Relaxed structures from a DFT study of the gas-phase insertion ZrF4 + SiH2 → Zr(SiH2F)F3

They can include metastable forms and fragments. Learned potentials proposed many of the starting structures.

A free molecule (4 F, 2 H, 1 Si and 1 Zr atoms, singlet), relaxed in ωB97X-D3(BJ):
8
pbc="F F F"
Zr -0.425 -1.321 -0.127
F -1.783 -1.541 1.174
F -1.05 -1.483 -1.906
F 1.106 -2.383 0.214
F -0.804 2.252 -0.133
Si 0.454 1.261 0.132
H 0.983 1.58 1.49
H 1.519 1.635 -0.844

An intermediate (4 F, 2 H, 1 Si and 1 Zr atoms, singlet), relaxed in ωB97X-D3(BJ):
8
pbc="F F F"
Zr 1.168 0.195 -0.277
F 2.44 0.694 1.04
F 1.095 1.648 -1.496
F -0.995 -0.386 -0.988
F 1.751 -1.487 -0.935
Si -1.266 -0.139 0.696
H -1.855 -1.413 1.187
H -2.338 0.888 0.773
